Relaxed crystal structures

Ti2Nb3MoC6 (C2/m), relaxed in r2SCAN:
{"group": "C2/m", "cell": {"a": 5.39, "b": 9.355, "c": 5.41, "beta": 109.37}, "sites": [["Ti", "4g", 0, 0.3333, 0], ["Nb", "2a", 0, 0, 0], ["Mo", "2d", 0, 0.5, 0.5], ["Nb", "4h", 0, 0.1681, 0.5], ["C", "4i", 0.256, 0, 0.7552], ["C", "8j", 0.2489, 0.3313, 0.7532]]}

TiMo2C2 (R-3m), relaxed in r2SCAN:
{"group": "R-3m", "cell": {"a": 3.016, "c": 21.819}, "sites": [["Ti", "3a", 0, 0, 0], ["Mo", "6c", 0, 0, 0.2201], ["C", "6c", 0, 0, 0.3924]]}

TiMo2C2 (P-3m1), relaxed in PBEsol:
{"group": "P-3m1", "cell": {"a": 2.983, "c": 7.27}, "sites": [["Ti", "1a", 0, 0, 0], ["Mo", "2d", "1/3", "2/3", 0.3378], ["C", "2d", "1/3", "2/3", 0.8231]]}

Ti3Nb4MoC8 (P-4m2), relaxed in r2SCAN:
{"group": "P-4m2", "cell": {"a": 4.412, "c": 8.811}, "sites": [["Mo", "1a", 0, 0, 0], ["Ti", "1b", 0.5, 0.5, 0], ["Ti", "2g", 0, 0.5, 0.245], ["Nb", "1c", 0.5, 0.5, 0.5], ["Nb", "1d", 0, 0, 0.5], ["Nb", "2g", 0, 0.5, 0.7551], ["C", "2g", 0, 0.5, 0.0038], ["C", "2g", 0, 0.5, 0.4964], ["C", "2e", 0, 0, 0.2496], ["C", "2f", 0.5, 0.5, 0.2443]]}

TiNb2C3 (P-3m1), relaxed in r2SCAN:
{"group": "P-3m1", "cell": {"a": 3.138, "c": 15.341}, "sites": [["Ti", "2d", "1/3", "2/3", 0.0798], ["Nb", "2c", 0, 0, 0.2454], ["Nb", "2d", "2/3", "1/3", 0.415], ["C", "1a", 0, 0, 0], ["C", "2d", "2/3", "1/3", 0.1614], ["C", "2d", "1/3", "2/3", 0.3302], ["C", "1b", 0, 0, 0.5]]}

Ti3Nb4WC8 (I4/mmm), relaxed in r2SCAN:
{"group": "I4/mmm", "cell": {"a": 6.241, "c": 8.816}, "sites": [["W", "2a", 0, 0, 0], ["Ti", "2b", 0, 0, 0.5], ["Ti", "4c", 0, 0.5, 0], ["Nb", "8f", 0.25, 0.25, 0.25], ["C", "4e", 0, 0, 0.2501], ["C", "8h", 0.2492, 0.2492, 0], ["C", "4d", 0, 0.5, 0.25]]}

Ti3Nb4WC8 (R-3m), relaxed in r2SCAN:
{"group": "R-3m", "cell": {"a": 6.238, "c": 15.241}, "sites": [["W", "3a", 0, 0, 0], ["Ti", "9e", 0.5, 0, 0], ["Nb", "3b", 0, 0, 0.5], ["Nb", "9d", 0.5, 0, 0.5], ["C", "6c", 0, 0, 0.2522], ["C", "18h", 0.5001, 0.4999, 0.2525]]}

TiNb2C3 (I4/mmm), relaxed in r2SCAN:
{"group": "I4/mmm", "cell": {"a": 3.139, "c": 13.3}, "sites": [["Ti", "2a", 0, 0, 0], ["Nb", "4e", 0, 0, 0.3369], ["C", "2b", 0, 0, 0.5], ["C", "4e", 0, 0, 0.1643]]}
